Relaxed point defects in BiSbTeSe2 (R3m)

Each is one defect in a periodic cell, named by the atoms that it adds and removes. Nearby atoms may have rearranged, and its site needn't be the most stable one. Unless it was free, the lattice is the bulk crystal's, which may come from another functional.

One Se vacancy (Bi10Sb10Se19Te10, charge +2), loosely relaxed in r2SCAN+rVV10:
49
Lattice="10.4144 -3.6077 0 -4.1658 2.4051 -9.9837 0 14.4306 0" pbc="T T T"
Bi -2.098 6.046 -9.964
Bi -4.144 9.574 -9.975
Bi -2.107 13.193 -9.955
Bi 0.037 2.435 -9.941
Bi 2.049 5.977 -9.945
Bi 4.158 9.647 -9.933
Te 2.091 1.205 -8.204
Te 6.225 1.185 -8.178
Te 4.152 4.772 -8.196
Te -2.087 8.431 -8.16
Te 2.062 8.414 -8.16
Te 6.218 8.406 -8.163
Te -0.014 12.022 -8.193
Te 4.141 12.037 -8.167
Te -2.107 15.621 -8.195
Te -0.055 4.787 -8.098
Se 4.147 -0.071 -5.254
Se 4.176 7.187 -5.292
Se -2.061 10.846 -5.265
Se 2.074 10.783 -5.308
Se 0.083 14.402 -5.269
Se 2.171 3.559 -5.225
Se 6.29 3.677 -5.238
Se -0.011 7.287 -5.218
Se 6.218 10.81 -5.235
Sb 2.055 13.164 -3.864
Sb 6.089 -1.329 -3.758
Sb 0.232 2.319 -3.761
Sb 4.257 2.435 -3.752
Sb 6.211 6.105 -3.801
Sb 4.155 9.54 -3.804
Sb 0.015 9.695 -3.813
Sb 8.334 2.661 -3.724
Sb 2.078 6.015 -3.699
Sb 8.346 9.626 -3.733
Se 1.993 1.269 -2.08
Se 4.286 12.07 -2.074
Se 8.343 -2.443 -1.951
Se 8.321 4.706 -2.034
Se 4.166 4.811 -1.989
Se 2.119 8.403 -1.988
Se 6.258 8.424 -1.992
Se -0.012 12.038 -1.973
Se 6.22 1.214 -1.918
Se 0.062 4.823 -1.935
Bi 8.341 -0.016 -0.101
Bi 4.175 7.209 -0.021
Bi 6.274 10.819 -0.042
Bi 10.392 10.811 -0.04

One Te vacancy (Bi10Sb10Se20Te9, charge +2), loosely relaxed in r2SCAN+rVV10:
49
Lattice="10.4144 -3.6077 0 -4.1658 2.4051 -9.9837 0 14.4306 0" pbc="T T T"
Bi -0.003 9.597 -9.96
Bi -2.096 13.223 -9.982
Bi -2.058 6.021 -9.889
Bi 6.27 6.036 -9.922
Bi 4.188 9.599 -9.946
Te 6.184 1.195 -8.176
Te 0.031 4.739 -8.168
Te 4.131 4.742 -8.177
Te 0.014 12.065 -8.19
Te 4.083 12.064 -8.196
Te -2.085 15.667 -8.217
Te -2.082 8.432 -8.089
Te 2.075 8.401 -8.144
Te 6.253 8.457 -8.086
Se 4.167 0.038 -5.275
Se -2.01 3.599 -5.271
Se 2.105 10.807 -5.28
Se 6.217 10.841 -5.274
Se 0.003 14.449 -5.315
Se 2.082 3.604 -5.198
Se 6.302 3.662 -5.234
Se 4.158 7.124 -5.242
Se 0.039 7.199 -5.211
Se -2.083 10.78 -5.235
Sb -0.077 2.387 -3.864
Sb 6.206 -1.192 -3.804
Sb 4.152 2.422 -3.752
Sb 6.279 5.959 -3.795
Sb 2.153 6.052 -3.758
Sb 8.38 9.642 -3.815
Sb 4.143 9.691 -3.821
Sb 2.089 13.165 -3.825
Sb 8.362 2.45 -3.739
Sb -0.012 9.603 -3.717
Se 4.125 12.011 -2.079
Se 8.351 -2.427 -2.023
Se 6.267 1.233 -2.005
Se 8.372 4.816 -1.961
Se -0.008 12.048 -2.002
Se 4.15 4.804 -1.922
Se 2.055 8.392 -1.928
Se 6.248 8.545 -1.854
Se 2.244 1.127 -1.846
Se -0.117 4.73 -1.805
Bi 4.095 0.035 -0.16
Bi 6.247 10.712 -0.207
Bi 8.379 0.04 -0.145
Bi 6.256 3.589 -0.003
Bi 10.368 10.815 -0.019

One Bi vacancy (Bi9Sb10Se20Te10, charge -3), loosely relaxed in r2SCAN+rVV10:
49
Lattice="10.4144 -3.6077 0 -4.1658 2.4051 -9.9837 0 14.4306 0" pbc="T T T"
Bi 4.214 2.32 -9.954
Bi -2.169 5.933 -9.965
Bi 4.202 9.747 -9.963
Bi -0.088 2.351 -9.91
Bi 2.178 13.199 -9.94
Bi -2.086 13.33 -9.926
Te 6.231 0.791 -8.545
Te -0.029 4.802 -8.173
Te 4.151 4.804 -8.172
Te -2.119 8.405 -8.2
Te 2.044 8.398 -8.227
Te 6.222 8.436 -8.163
Te -0.01 11.984 -8.204
Te 4.241 12.071 -8.247
Te -2.177 15.668 -8.204
Te 2.07 1.207 -8.141
Se 4.104 0.041 -5.273
Se 6.363 3.669 -5.254
Se 0.04 7.12 -5.251
Se -0.003 14.446 -5.267
Se -2.045 3.604 -5.242
Se 2.034 3.599 -5.236
Se 4.166 7.205 -5.225
Se 2.146 10.841 -5.249
Se 6.282 10.774 -5.244
Se -2.045 10.908 -5.223
Sb -0.014 2.418 -3.774
Sb 8.336 2.466 -3.77
Sb 2.008 6.027 -3.782
Sb 6.212 5.955 -3.751
Sb 8.343 9.628 -3.784
Sb 2.146 13.289 -3.789
Sb 6.356 -1.225 -3.659
Sb 4.077 2.301 -3.688
Sb 4.177 9.648 -3.737
Sb 0.048 9.804 -3.675
Se 8.267 -2.339 -2.006
Se 2.145 1.202 -2.031
Se 6.221 1.177 -1.999
Se 4.215 4.795 -1.968
Se 8.345 4.826 -1.951
Se 2.063 8.454 -1.959
Se 0.034 11.988 -2.004
Se 4.188 12.037 -1.979
Se 0.004 4.826 -1.933
Se 6.248 8.449 -1.926
Bi 6.239 3.58 -0.051
Bi 4.154 7.192 -0.07
Bi 10.397 3.615 -0.037

One Bi vacancy (Bi9Sb10Se20Te10, charge -2, atomic moments summing to 0.6 μB), loosely relaxed in r2SCAN+rVV10:
49
Lattice="10.4144 -3.6077 0 -4.1658 2.4051 -9.9837 0 14.4306 0" pbc="T T T"
Bi 4.225 2.294 -9.955
Bi -2.161 5.934 -9.963
Bi 4.197 9.719 -9.982
Bi 2.169 13.209 -9.961
Bi -0.069 2.387 -9.92
Bi -2.097 13.33 -9.908
Te 6.256 0.675 -8.612
Te 4.259 12.061 -8.263
Te -0.02 4.817 -8.167
Te 4.165 4.776 -8.166
Te -2.125 8.398 -8.181
Te 2.051 8.402 -8.206
Te 6.216 8.431 -8.169
Te -0.008 12.009 -8.187
Te 2.073 1.207 -8.141
Te -2.143 15.688 -8.096
Se 4.09 0.062 -5.3
Se 0.041 7.119 -5.256
Se 2.13 10.851 -5.266
Se -0.037 14.446 -5.322
Se -2.042 3.6 -5.246
Se 2.04 3.61 -5.228
Se 6.364 3.685 -5.244
Se 4.159 7.201 -5.22
Se 6.284 10.767 -5.25
Se -2.06 10.91 -5.225
Sb -0.014 2.445 -3.789
Sb 8.348 2.487 -3.778
Sb 2.008 6.029 -3.771
Sb 8.333 9.63 -3.801
Sb 2.146 13.293 -3.838
Sb 6.343 -1.223 -3.666
Sb 4.079 2.299 -3.669
Sb 6.214 5.962 -3.734
Sb 4.174 9.636 -3.738
Sb 0.044 9.808 -3.676
Se 8.245 -2.333 -2.017
Se 2.153 1.186 -2.029
Se 6.223 1.164 -1.977
Se 4.219 4.796 -1.953
Se 8.349 4.812 -1.961
Se 0.038 11.988 -2.001
Se 4.163 12.051 -1.982
Se 0.006 4.816 -1.938
Se 2.072 8.484 -1.941
Se 6.237 8.464 -1.932
Bi 6.244 3.586 -0.032
Bi 10.396 3.605 -0.023
Bi 4.146 7.197 -0.041

One Sb vacancy (Bi10Sb9Se20Te10, charge -3), relaxed in r2SCAN+rVV10:
49
Lattice="10.4144 -3.6077 0 -4.1658 2.4051 -9.9837 0 14.4306 0" pbc="T T T"
Bi 0.025 9.613 -9.971
Te 2.047 1.213 -8.195
Te 6.222 1.178 -8.204
Te -0.007 4.801 -8.214
Te 4.134 4.773 -8.204
Te -2.104 8.398 -8.168
Te 2.075 8.402 -8.165
Te 6.233 8.4 -8.169
Te -0.013 12.045 -8.174
Te 4.144 12.053 -8.187
Te -2.109 15.657 -8.204
Se -0.057 14.47 -5.254
Se 4.056 0.07 -5.229
Se 6.264 3.55 -5.237
Se -2 3.673 -5.22
Se 2.089 3.66 -5.203
Se 0.086 7.237 -5.202
Se 4.206 7.177 -5.19
Se 6.276 10.701 -5.215
Se -2.036 10.756 -5.205
Se 2.146 10.856 -5.23
Sb 4.141 2.314 -3.794
Sb 8.348 2.294 -3.789
Sb -0.103 2.484 -3.806
Sb 4.278 9.684 -3.771
Sb 8.251 9.687 -3.791
Sb 2.142 13.326 -3.815
Sb 2.116 6.037 -3.739
Sb 6.282 5.967 -3.745
Sb 0.051 9.645 -3.726
Se 8.332 -2.423 -1.952
Se 2.099 1.206 -1.933
Se 6.259 1.227 -1.943
Se -0.003 4.807 -1.937
Se 4.188 4.842 -1.915
Se 8.358 4.846 -1.929
Se 2.083 8.405 -1.897
Se 6.252 8.407 -1.936
Se 0.009 11.989 -1.907
Se 4.159 12.011 -1.942
Bi 4.158 -0.018 -0.08
Bi 8.307 -0.024 -0.076
Bi 6.255 3.55 -0.102
Bi 6.232 10.843 -0.062
Bi 10.36 10.822 -0.118
Bi 2.122 10.864 -0.091
Bi 2.091 3.594 -0.031
Bi 0.013 7.246 -0.023
Bi 8.357 7.202 -0.008

One interstitial Se atom (Bi10Sb10Se21Te10, charge -2), loosely relaxed in r2SCAN+rVV10:
51
Lattice="10.4144 -3.6077 0 -4.1658 2.4051 -9.9837 0 14.4306 0" pbc="T T T"
Bi -2.069 6.047 -9.949
Bi 2.094 6.043 -9.942
Te 6.083 8.38 -8.355
Te 0.015 11.988 -8.317
Te 4.203 11.974 -8.253
Te 2.071 1.142 -8.217
Te 6.227 1.17 -8.182
Te -2.098 8.465 -8.185
Te 2.067 8.486 -8.187
Te -2.095 15.664 -8.243
Te -0.027 4.843 -8.122
Te 4.136 4.787 -8.142
Se -2.216 13.241 -6.534
Se 6.252 3.514 -5.272
Se 4.197 7.205 -5.258
Se 4.193 -0.003 -5.195
Se -2.079 3.506 -5.225
Se 2.143 3.611 -5.246
Se 0.116 7.164 -5.246
Se -2.024 10.509 -5.201
Se 2.01 10.837 -5.21
Se 0.313 14.539 -5.104
Se 5.958 11.06 -5.041
Sb 8.317 9.7 -3.999
Sb 8.329 2.328 -3.751
Sb 6.274 5.923 -3.788
Sb 2.144 6.015 -3.785
Sb 0.023 9.523 -3.776
Sb 4.184 2.449 -3.738
Sb 0.045 2.456 -3.705
Sb 4.06 9.668 -3.706
Sb 2.167 13.32 -3.672
Sb 6.187 -1.133 -3.622
Se 6.185 8.379 -2.094
Se 8.363 -2.352 -2.004
Se 4.178 4.713 -1.963
Se 8.297 4.725 -1.978
Se 0.004 4.813 -1.973
Se -0.007 12.038 -1.978
Se 2.116 1.258 -1.925
Se 6.319 1.343 -1.905
Se 2.077 8.352 -1.893
Se 4.211 12.04 -1.824
Bi 8.262 7.21 -0.189
Bi 0.016 0.009 -0.111
Bi 10.38 3.555 -0.063
Bi 4.211 7.21 -0.125
Bi 2.019 10.814 -0.13
Bi 6.297 10.759 -0.105
Bi 4.178 0.047 -0.003
Bi 8.342 -0.02 -0.011

One interstitial Te atom (Bi10Sb10Se20Te11, charge -2), loosely relaxed in r2SCAN+rVV10:
51
Lattice="10.4144 -3.6077 0 -4.1658 2.4051 -9.9837 0 14.4306 0" pbc="T T T"
Bi 4.231 9.904 -9.828
Te 2.099 1.252 -8.305
Te -0.052 4.731 -8.29
Te 4.092 4.872 -8.276
Te -2.096 8.446 -8.308
Te 2.023 8.355 -8.293
Te -0.012 12.043 -8.35
Te 6.27 8.466 -8.218
Te 6.2 1.73 -8.058
Te -1.62 15.37 -8.013
Bi 6.149 -1.245 -7.595
Te 3.457 11.823 -7.557
Se -0.011 6.841 -5.502
Se 3.832 0.13 -5.376
Se -2.086 3.648 -5.28
Se 2.077 3.602 -5.348
Se 6.351 3.744 -5.284
Se 4.174 7.194 -5.293
Se 6.312 10.703 -5.26
Se -2.137 10.874 -5.315
Se 1.931 10.567 -5.208
Se 0.065 14.312 -5.218
Sb 8.321 2.484 -3.867
Sb 2.003 5.969 -3.948
Sb -0.116 9.491 -3.896
Sb 6.255 -1.185 -3.804
Sb 3.986 2.341 -3.815
Sb -0.045 2.438 -3.795
Sb 6.224 5.986 -3.768
Sb 8.363 9.526 -3.818
Sb 2.043 13.164 -3.795
Sb 4.165 9.538 -3.718
Se 8.146 -2.133 -2.272
Se 0.012 11.575 -2.35
Se 2.075 1.235 -2.103
Se 6.19 1.164 -2.068
Se 0.018 4.825 -2.037
Se 4.122 4.807 -2.015
Se 2.043 8.41 -2.029
Se 6.245 8.435 -2.002
Se 4.303 11.926 -1.971
Se 8.261 4.865 -1.908
Te 9.807 10.319 -0.388
Bi 6.199 3.624 -0.18
Bi 4.153 -0.051 -0.147
Bi 8.314 0.08 -0.138
Bi 2.073 3.579 -0.124
Bi 4.17 7.202 -0.144
Bi -0.04 7.271 -0.103
Bi 2.111 10.858 -0.131
Bi 6.535 10.785 -0.018

One interstitial Bi atom (Bi11Sb10Se20Te10, charge +3), loosely relaxed in r2SCAN+rVV10:
51
Lattice="10.4144 -3.6077 0 -4.1658 2.4051 -9.9837 0 14.4306 0" pbc="T T T"
Bi -2.091 5.929 -9.96
Bi 2.108 6.033 -9.953
Bi 4.169 2.439 -9.831
Te 6.207 8.322 -8.38
Te 0.059 11.892 -8.329
Te -2.047 15.715 -8.345
Te -0.005 4.801 -8.176
Te -2.149 8.379 -8.207
Te 2.042 8.444 -8.188
Te 4.156 12.023 -8.184
Te 2.033 1.211 -8.107
Te 6.232 1.175 -8.111
Te 4.166 4.871 -8.115
Bi -2.084 13.197 -6.659
Se 4.246 -0.026 -5.254
Se 2.074 3.591 -5.301
Se 6.262 3.608 -5.27
Se 0.034 7.211 -5.302
Se 4.139 7.171 -5.287
Se 2.134 10.774 -5.258
Se -2.042 3.635 -5.246
Se 6.284 10.862 -5.056
Se -0.049 14.503 -5.079
Se 8.298 7.205 -5.047
Sb 2.071 5.969 -3.871
Sb 4.159 2.377 -3.789
Sb 0.005 2.526 -3.752
Sb 8.357 2.49 -3.805
Sb 4.068 9.52 -3.805
Sb 0.057 9.579 -3.77
Sb 6.294 -1.012 -3.734
Sb 6.163 5.909 -3.724
Sb 2.185 13.197 -3.719
Sb 8.243 9.69 -3.325
Se 2.146 1.159 -1.982
Se 6.29 1.26 -1.985
Se 4.154 4.728 -1.982
Se -0.014 4.783 -1.975
Se 8.315 4.827 -2.002
Se 2.074 8.393 -2.019
Se 4.185 12.07 -2.007
Se 8.337 -2.318 -1.854
Se 6.19 8.408 -1.89
Se 0.054 12.026 -1.946
Bi 2.124 10.809 -0.312
Bi -0.024 7.053 -0.15
Bi 10.363 -3.567 -0.053
Bi 4.283 0.069 -0.131
Bi 4.104 7.028 -0.106
Bi 8.239 7.259 -0.084
Bi 6.3 10.916 -0.003

One interstitial Sb atom (Bi10Sb11Se20Te10, charge +5), relaxed in r2SCAN+rVV10:
51
Lattice="10.4144 -3.6077 0 -4.1658 2.4051 -9.9837 0 14.4306 0" pbc="T T T"
Bi -4.115 2.388 -9.924
Bi -2.084 5.977 -9.919
Bi 2.095 13.186 -9.944
Bi 0.007 2.466 -9.822
Te -0.077 11.967 -8.287
Te 2.121 1.19 -8.16
Te 6.177 1.216 -8.183
Te 4.139 4.575 -8.188
Te -2.018 8.44 -8.217
Te 4.165 12.009 -8.18
Te 0.01 4.876 -8.087
Te 6.379 8.503 -8.15
Te 1.895 8.574 -8.14
Te -2.094 15.537 -8.139
Sb 4.101 7.202 -7.309
Se 4.173 0.007 -5.264
Se 6.313 3.532 -5.264
Se -2.094 3.561 -5.304
Se -0.019 7.126 -5.26
Se -1.946 10.78 -5.279
Se 0.026 14.449 -5.26
Se 2.043 3.574 -5.229
Se 2.144 10.953 -5.224
Se 6.217 10.953 -5.222
Se 4.119 7.37 -4.841
Sb 6.315 -1.107 -3.871
Sb 4.146 2.395 -3.751
Sb 8.288 2.35 -3.819
Sb 8.376 9.545 -3.813
Sb -0.011 9.638 -3.826
Sb 2.112 13.395 -3.768
Sb 0.022 2.308 -3.745
Sb 1.803 5.839 -3.731
Sb 6.466 5.794 -3.666
Sb 4.154 10.059 -3.721
Se 8.341 -2.487 -1.994
Se 2.072 1.231 -1.983
Se 4.273 4.769 -1.977
Se 8.363 4.811 -2.023
Se 6.336 8.383 -1.958
Se -0.064 12.013 -1.968
Se 6.208 1.258 -1.885
Se -0.008 4.824 -1.89
Se 2.009 8.387 -1.906
Se 4.179 12.182 -1.912
Bi 4.029 7.297 -0.36
Bi 8.305 -0.283 -0.25
Bi 2.241 10.953 -0.262
Bi 6.147 3.551 -0.155
Bi 8.3 7.328 -0.18
Bi 0.086 7.117 -0.055

One interstitial Sb atom (Bi10Sb11Se20Te10, charge +3), relaxed in r2SCAN+rVV10:
51
Lattice="10.4144 -3.6077 0 -4.1658 2.4051 -9.9837 0 14.4306 0" pbc="T T T"
Bi -2.087 5.928 -9.97
Bi 2.109 6.034 -9.953
Bi 2.121 13.312 -9.974
Bi 4.167 2.436 -9.825
Te 6.251 8.34 -8.362
Te 0.029 11.907 -8.296
Te -2.06 15.682 -8.334
Te -0.003 4.799 -8.177
Te -2.148 8.368 -8.207
Te 2.042 8.447 -8.189
Te 4.152 12.024 -8.18
Te 2.03 1.207 -8.099
Te 6.24 1.173 -8.113
Te 4.162 4.876 -8.1
Sb -2.085 13.211 -6.659
Se 4.254 -0.025 -5.252
Se 2.067 3.583 -5.3
Se 6.264 3.611 -5.266
Se 0.029 7.208 -5.304
Se 4.137 7.162 -5.299
Se 2.146 10.763 -5.264
Se -2.039 3.645 -5.243
Se 8.299 7.275 -5.066
Se 6.343 10.835 -5.079
Se -0.13 14.482 -5.096
Sb 2.067 5.964 -3.874
Sb 4.16 2.375 -3.784
Sb -0.007 2.531 -3.752
Sb 8.355 2.497 -3.804
Sb 4.07 9.498 -3.816
Sb 0.058 9.588 -3.779
Sb 6.297 -1.017 -3.731
Sb 6.172 5.922 -3.724
Sb 2.192 13.19 -3.721
Sb 8.251 9.694 -3.336
Se 2.147 1.147 -1.99
Se 6.282 1.247 -1.985
Se 4.165 4.744 -1.984
Se -0.013 4.783 -1.975
Se 8.317 4.837 -2.007
Se 2.073 8.4 -2.043
Se 0.072 12.015 -1.952
Se 4.181 12.081 -2.032
Se 6.187 8.39 -1.883
Se 8.325 -2.313 -1.837
Bi 2.123 10.81 -0.307
Bi 10.362 -3.57 -0.053
Bi 4.269 0.06 -0.122
Bi -0.027 7.057 -0.131
Bi 4.11 7.052 -0.099
Bi 8.25 7.253 -0.079

One interstitial Sb atom (Bi10Sb11Se20Te10, charge +4, atomic moments summing to 0.7 μB), relaxed in r2SCAN+rVV10:
51
Lattice="10.4144 -3.6077 0 -4.1658 2.4051 -9.9837 0 14.4306 0" pbc="T T T"
Bi -4.121 2.386 -9.951
Bi 2.092 13.185 -9.954
Bi -2.081 5.991 -9.935
Bi 0.013 2.48 -9.839
Te 4.147 4.528 -8.296
Te -0.08 11.988 -8.277
Te 2.097 1.182 -8.152
Te 6.192 1.2 -8.191
Te -2.035 8.441 -8.212
Te 6.395 8.508 -8.183
Te 1.901 8.562 -8.208
Te 4.167 12.019 -8.182
Te 0.008 4.888 -8.098
Te -2.091 15.574 -8.144
Sb 4.109 7.174 -7.22
Se 4.182 0.012 -5.271
Se -2.09 3.578 -5.309
Se 6.308 3.566 -5.262
Se -0.004 7.12 -5.262
Se -1.963 10.76 -5.272
Se 0.03 14.444 -5.279
Se 2.055 3.593 -5.236
Se 2.145 10.923 -5.232
Se 6.192 10.926 -5.234
Se 4.138 7.356 -4.725
Sb 6.312 -1.123 -3.87
Sb 0.017 2.317 -3.764
Sb 4.156 2.401 -3.754
Sb 8.291 2.352 -3.817
Sb -0.003 9.637 -3.829
Sb 8.358 9.563 -3.811
Sb 2.104 13.385 -3.781
Sb 1.805 5.843 -3.704
Sb 4.141 10.04 -3.687
Sb 6.464 5.813 -3.644
Se 8.349 -2.505 -2.031
Se 2.08 1.232 -1.994
Se 4.248 4.774 -1.972
Se 8.376 4.802 -2.002
Se -0.053 12.021 -1.997
Se 6.22 1.243 -1.921
Se -0.03 4.802 -1.907
Se 2.024 8.427 -1.904
Se 6.341 8.392 -1.943
Se 4.178 12.201 -1.91
Bi 4.022 7.301 -0.312
Bi 8.293 -0.294 -0.21
Bi 8.314 7.313 -0.15
Bi 2.214 10.95 -0.231
Bi 6.172 3.556 -0.146
Bi 0.066 7.136 -0.049

Se in place of one Bi atom (Bi9Sb10Se21Te10, charge +1), loosely relaxed in r2SCAN+rVV10:
50
Lattice="10.4144 -3.6077 0 -4.1658 2.4051 -9.9837 0 14.4306 0" pbc="T T T"
Bi 2.114 6.033 -9.951
Bi -4.153 9.584 -9.98
Bi 0 9.631 -9.958
Se 6.228 13.203 -9.964
Te 6.226 0.993 -8.313
Te 4.287 12.098 -8.301
Te -2.283 15.708 -8.315
Te 2.015 1.203 -8.205
Te 4.176 4.749 -8.161
Te -0.011 4.811 -8.184
Te -2.11 8.377 -8.153
Te 6.229 8.406 -8.201
Te 2.11 8.484 -8.157
Te -0.026 12.082 -8.172
Se 2.131 10.844 -5.274
Se -0.014 14.438 -5.262
Se 4.211 0.011 -5.191
Se -2.061 3.623 -5.21
Se 2.116 3.599 -5.209
Se 6.233 3.551 -5.217
Se 0.026 7.229 -5.22
Se 4.192 7.194 -5.234
Se -2.064 10.804 -5.234
Se 6.285 10.837 -5.217
Sb 8.336 2.411 -3.757
Sb 6.251 6.033 -3.76
Sb 0.004 9.641 -3.771
Sb 4.179 9.626 -3.774
Sb 2.078 13.234 -3.79
Sb 6.262 -1.199 -3.737
Sb 0.005 2.415 -3.741
Sb 4.15 2.421 -3.707
Sb 2.098 6.024 -3.738
Sb 8.351 9.639 -3.75
Se 0.009 4.802 -1.957
Se 8.362 4.822 -1.956
Se 2.103 8.422 -1.954
Se 6.237 8.402 -1.967
Se 4.167 12.028 -1.966
Se 8.395 -2.448 -1.904
Se 2.03 1.183 -1.914
Se 6.264 1.221 -1.913
Se 4.181 4.819 -1.917
Se 0.019 12.081 -1.929
Bi 4.143 0.04 -0.078
Bi 8.294 -0.029 -0.069
Bi 2.107 3.591 -0.066
Bi 8.37 7.19 -0.102
Bi 2.057 10.788 -0.087
Bi 6.229 10.846 -0.081

Se in place of one Sb atom (Bi10Sb9Se21Te10, charge +1), loosely relaxed in r2SCAN+rVV10:
50
Lattice="10.4144 -3.6077 0 -4.1658 2.4051 -9.9837 0 14.4306 0" pbc="T T T"
Bi 0.009 2.377 -9.972
Bi 4.149 9.602 -9.959
Te 2.083 1.19 -8.18
Te 6.2 1.206 -8.197
Te 4.155 4.781 -8.19
Te -2.096 8.407 -8.163
Te 2.058 8.42 -8.156
Te 6.224 8.428 -8.159
Te -0.023 12.024 -8.2
Te 4.131 12.017 -8.2
Te -2.097 15.603 -8.192
Te -0.054 4.773 -8.147
Se -0.009 7.188 -5.25
Se -2.067 10.812 -5.262
Se 4.361 -0.119 -5.244
Se 8.172 -0.099 -5.249
Se 2.119 3.587 -5.223
Se 6.265 3.65 -5.214
Se 4.196 7.211 -5.243
Se 2.081 10.799 -5.237
Se 6.284 11.024 -5.224
Se 0.063 14.418 -5.222
Se 6.292 -1.152 -4.14
Sb 2.052 5.999 -3.795
Sb 6.237 6.106 -3.801
Sb -0.036 9.59 -3.825
Sb 0.082 2.314 -3.69
Sb 4.227 2.52 -3.69
Sb 8.25 2.483 -3.662
Sb 4.108 9.632 -3.677
Sb 8.417 9.685 -3.718
Sb 2.115 13.129 -3.716
Se 8.374 -2.438 -1.986
Se 2.07 1.211 -1.983
Se 6.233 1.256 -1.957
Se 0.019 4.825 -1.955
Se 4.17 4.767 -1.987
Se 8.343 4.751 -1.967
Se 2.127 8.423 -2
Se 6.26 8.448 -1.959
Se 4.145 12.006 -1.968
Se 0.003 12.052 -2.027
Bi 8.326 -0.01 -0.06
Bi 6.256 10.82 -0.058
Bi 2.062 3.606 -0.005
Bi 6.223 3.576 -0.005
Bi -0.001 7.197 0
Bi 4.171 7.212 -0.007
Bi 2.092 10.818 -0.04
Bi -0.007 14.435 -0.045

Bi in place of one Se atom (Bi11Sb10Se19Te10, charge -1), relaxed in r2SCAN+rVV10:
50
Lattice="10.4144 -3.6077 0 -4.1658 2.4051 -9.9837 0 14.4306 0" pbc="T T T"
Bi 0.006 9.613 -9.979
Bi 4.182 9.592 -9.979
Bi 6.243 13.218 -9.982
Te 2.077 1.207 -8.161
Te 6.195 1.25 -8.215
Te 0.014 4.837 -8.236
Te 4.125 4.804 -8.212
Te -2.121 8.394 -8.207
Te 2.057 8.379 -8.187
Te 6.23 8.371 -8.17
Te -0.011 12.011 -8.165
Te 4.157 12.028 -8.151
Te -2.089 15.613 -8.147
Bi -2.069 3.574 -5.717
Se 4.169 -0.024 -5.229
Se 2.13 3.609 -5.244
Se 6.24 3.64 -5.243
Se 0.019 7.245 -5.232
Se 4.196 7.242 -5.195
Se -2.058 10.834 -5.202
Se 2.104 10.83 -5.19
Se 6.248 10.794 -5.208
Se 0.061 14.39 -5.222
Sb -0.014 2.404 -3.87
Sb 8.345 2.398 -3.887
Sb 6.264 -1.185 -3.835
Sb 4.159 2.411 -3.751
Sb 2.076 6.027 -3.752
Sb 6.265 6.035 -3.74
Sb 0.007 9.642 -3.709
Sb 4.179 9.646 -3.706
Sb 8.341 9.634 -3.71
Sb 2.109 13.235 -3.701
Se 6.256 1.198 -1.977
Se -0.004 4.815 -1.985
Se 4.165 4.825 -1.965
Se 8.36 -2.418 -1.94
Se 2.166 1.155 -1.894
Se 8.334 4.9 -1.911
Se 2.065 8.409 -1.933
Se 6.266 8.436 -1.93
Se -0.004 12.024 -1.917
Se 4.143 11.97 -1.87
Bi 4.169 -0.013 -0.054
Bi 8.293 -0.002 -0.069
Bi 2.07 3.593 -0.083
Bi 6.279 3.591 -0.11
Bi -0.012 7.197 -0.062
Bi 2.096 10.809 -0.009
Bi 6.265 10.833 0

Bi in place of one Te atom (Bi11Sb10Se20Te9, charge -1), relaxed in r2SCAN+rVV10:
50
Lattice="10.4144 -3.6077 0 -4.1658 2.4051 -9.9837 0 14.4306 0" pbc="T T T"
Bi 4.092 2.351 -9.881
Bi 0.077 2.357 -9.848
Bi 2.081 13.326 -9.848
Te 6.247 1.192 -8.184
Te 4.138 4.837 -8.202
Te -0.041 4.852 -8.19
Te -2.118 8.414 -8.233
Te 2.058 8.413 -8.218
Te 6.226 8.392 -8.238
Te -0.04 12.005 -8.19
Te 4.171 12.005 -8.178
Te -2.128 15.597 -8.184
Bi 2.07 1.221 -7.861
Se -2.108 3.608 -5.251
Se 2.113 3.567 -5.305
Se 6.246 3.574 -5.258
Se 0.005 7.236 -5.266
Se 0.039 14.412 -5.253
Se 4.181 -0.018 -5.247
Se 4.197 7.265 -5.246
Se -2.06 10.836 -5.248
Se 2.103 10.834 -5.242
Se 6.283 10.825 -5.231
Sb 6.293 -1.19 -3.757
Sb 4.198 2.419 -3.787
Sb 8.29 2.382 -3.784
Sb 2.039 6.008 -3.796
Sb 6.224 6.092 -3.765
Sb -0.013 9.633 -3.795
Sb 0.05 2.384 -3.736
Sb 4.169 9.642 -3.747
Sb 8.325 9.653 -3.748
Sb 2.112 13.24 -3.748
Se 8.346 -2.4 -1.983
Se 2.039 1.23 -2.013
Se 6.253 1.208 -1.987
Se 0.037 4.818 -2.038
Se 4.164 4.828 -1.989
Se 8.321 4.821 -1.978
Se 2.092 8.409 -1.99
Se 6.261 8.401 -2.006
Se 0.007 12.028 -1.959
Se 4.177 12.034 -1.945
Bi 2.065 3.59 -0.073
Bi 6.236 3.6 -0.072
Bi -0.024 7.195 -0.086
Bi 4.16 7.215 -0.058
Bi 8.325 7.216 -0.062
Bi 2.095 10.813 -0.072
Bi 0.014 14.424 -0.041
